Relaxed crystal structures

CsTaV2O8 (P21/m), relaxed in r2SCAN:
{"group": "P2_1/m", "cell": {"a": 9.091, "b": 5.638, "c": 16.674, "beta": 105.85}, "sites": [["Cs", "2e", 0.0073, 0.25, 0.1092], ["Cs", "2e", 0.4665, 0.25, 0.3814], ["Ta", "2e", 0.5759, 0.25, 0.1531], ["Ta", "2e", 0.9095, 0.25, 0.3487], ["V", "2e", 0.2084, 0.25, 0.5405], ["V", "2e", 0.2921, 0.25, 0.9451], ["V", "2e", 0.6598, 0.25, 0.8389], ["V", "2e", 0.8925, 0.25, 0.7059], ["O", "2e", 0.1126, 0.25, 0.4362], ["O", "2e", 0.1186, 0.25, 0.9533], ["O", "2e", 0.3906, 0.25, 0.5495], ["O", "2e", 0.4191, 0.25, 0.0423], ["O", "2e", 0.7307, 0.25, 0.9381], ["O", "2e", 0.7213, 0.25, 0.261], ["O", "2e", 0.7544, 0.25, 0.6221], ["O", "2e", 0.8173, 0.25, 0.7939], ["O", "4f", -0.001, 0.0056, 0.2893], ["O", "4f", 0.1638, 0.5039, 0.5893], ["O", "4f", 0.3142, 0.5018, 0.8878], ["O", "4f", 0.4476, 0.0057, 0.1909]]}

LuYV2O8 (I-4m2), relaxed in r2SCAN:
{"group": "I-4m2", "cell": {"a": 7.072, "c": 6.25}, "sites": [["Y", "2a", 0, 0, 0], ["Lu", "2c", 0, 0.5, 0.25], ["V", "2b", 0, 0, 0.5], ["V", "2d", 0, 0.5, 0.75], ["O", "8i", 0.187, 0, 0.6729], ["O", "8i", 0.3161, 0, 0.0738]]}

YBiV2O8 (I-4m2), relaxed in r2SCAN:
{"group": "I-4m2", "cell": {"a": 7.219, "c": 6.361}, "sites": [["Y", "2a", 0, 0, 0], ["Bi", "2c", 0, 0.5, 0.25], ["V", "2b", 0, 0, 0.5], ["V", "2d", 0, 0.5, 0.75], ["O", "8i", 0.1794, 0, 0.675], ["O", "8i", 0.3149, 0, 0.0815]]}

LuScV2O8 (I-4m2), relaxed in r2SCAN:
{"group": "I-4m2", "cell": {"a": 6.907, "c": 6.156}, "sites": [["Sc", "2a", 0, 0, 0], ["Lu", "2c", 0, 0.5, 0.25], ["V", "2b", 0, 0, 0.5], ["V", "2d", 0, 0.5, 0.75], ["O", "8i", 0.1863, 0, 0.6804], ["O", "8i", 0.3075, 0, 0.0759]]}

ScRhV2O8 (C2/m), relaxed in r2SCAN:
{"group": "C2/m", "cell": {"a": 8.416, "b": 5.668, "c": 6.247, "beta": 89.63}, "sites": [["Rh", "2a", 0, 0, 0], ["Sc", "2c", 0, 0, 0.5], ["V", "4i", 0.3563, 0, 0.2376], ["O", "4i", 0.234, 0, 0.0298], ["O", "4i", 0.2465, 0, 0.4585], ["O", "8j", 0.4766, 0.2594, 0.2404]]}

InRhV2O8 (C2/m), relaxed in r2SCAN:
{"group": "C2/m", "cell": {"a": 8.415, "b": 5.645, "c": 6.428, "beta": 89.9}, "sites": [["Rh", "2a", 0, 0, 0], ["In", "2c", 0, 0, 0.5], ["V", "4i", 0.3572, 0, 0.2361], ["O", "4i", 0.2334, 0, 0.0355], ["O", "4i", 0.2533, 0, 0.4552], ["O", "8j", 0.4771, 0.2617, 0.235]]}

ZnPtV2O8 (C2/m), relaxed in r2SCAN:
{"group": "C2/m", "cell": {"a": 8.344, "b": 5.589, "c": 6.285, "beta": 88.63}, "sites": [["Pt", "2a", 0, 0, 0], ["Zn", "2c", 0, 0, 0.5], ["V", "4i", 0.3549, 0, 0.2394], ["O", "4i", 0.2342, 0, 0.0277], ["O", "4i", 0.2451, 0, 0.4564], ["O", "8j", 0.4773, 0.2638, 0.239]]}

InRhV2O8 (Pmma), relaxed in r2SCAN:
{"group": "Pmma", "cell": {"a": 6.395, "b": 5.659, "c": 8.451}, "sites": [["Rh", "2a", 0, 0, 0], ["In", "2d", 0, 0.5, 0.5], ["V", "2e", 0.25, 0, 0.3476], ["V", "2f", 0.25, 0.5, 0.8681], ["O", "4i", 0.0393, 0, 0.2332], ["O", "4j", 0.0408, 0.5, 0.754], ["O", "4k", 0.25, 0.2531, 0.4721], ["O", "4k", 0.25, 0.2284, 0.9813]]}

PbThV2O8 (I-4), relaxed in r2SCAN:
{"group": "I-4", "cell": {"a": 5.199, "c": 11.853}, "sites": [["Pb", "2b", 0, 0, 0.5], ["Th", "2d", 0, 0.5, 0.75], ["V", "2a", 0, 0, 0], ["V", "2c", 0, 0.5, 0.25], ["O", "8g", 0.245, 0.1186, 0.0829], ["O", "8g", 0.7513, 0.3575, 0.1777]]}

ZnPtV2O8 (Pmma), relaxed in r2SCAN:
{"group": "Pmma", "cell": {"a": 6.204, "b": 5.61, "c": 8.426}, "sites": [["Pt", "2a", 0, 0, 0], ["Zn", "2d", 0, 0.5, 0.5], ["V", "2e", 0.25, 0, 0.357], ["V", "2f", 0.25, 0.5, 0.8566], ["O", "4i", 0.0299, 0, 0.2334], ["O", "4j", 0.0371, 0.5, 0.7468], ["O", "4k", 0.25, 0.2531, 0.472], ["O", "4k", 0.25, 0.2269, 0.983]]}

HgPtV2O8 (C2/m), relaxed in r2SCAN:
{"group": "C2/m", "cell": {"a": 8.499, "b": 5.62, "c": 6.887, "beta": 89.11}, "sites": [["Pt", "2a", 0, 0, 0], ["Hg", "2c", 0, 0, 0.5], ["V", "4i", 0.3564, 0, 0.2213], ["O", "4i", 0.2287, 0, 0.0362], ["O", "4i", 0.2648, 0, 0.4322], ["O", "8j", 0.4761, 0.2606, 0.2118]]}

AgV2SbO8 (C2/m), relaxed in LDA:
{"group": "C2/m", "cell": {"a": 8.528, "b": 5.643, "c": 6.901, "beta": 85.63}, "sites": [["Sb", "2a", 0, 0, 0], ["Ag", "2c", 0, 0, 0.5], ["V", "4i", 0.3493, 0, 0.223], ["O", "4i", 0.2261, 0, 0.0387], ["O", "4i", 0.2487, 0, 0.4304], ["O", "8j", 0.4651, 0.2581, 0.2043]]}

InIrV2O8 (C2/m), relaxed in r2SCAN:
{"group": "C2/m", "cell": {"a": 8.435, "b": 5.643, "c": 6.489, "beta": 89.87}, "sites": [["Ir", "2a", 0, 0, 0], ["In", "2c", 0, 0, 0.5], ["V", "4i", 0.3568, 0, 0.2379], ["O", "4i", 0.232, 0, 0.0395], ["O", "4i", 0.253, 0, 0.4551], ["O", "8j", 0.4763, 0.2635, 0.2353]]}
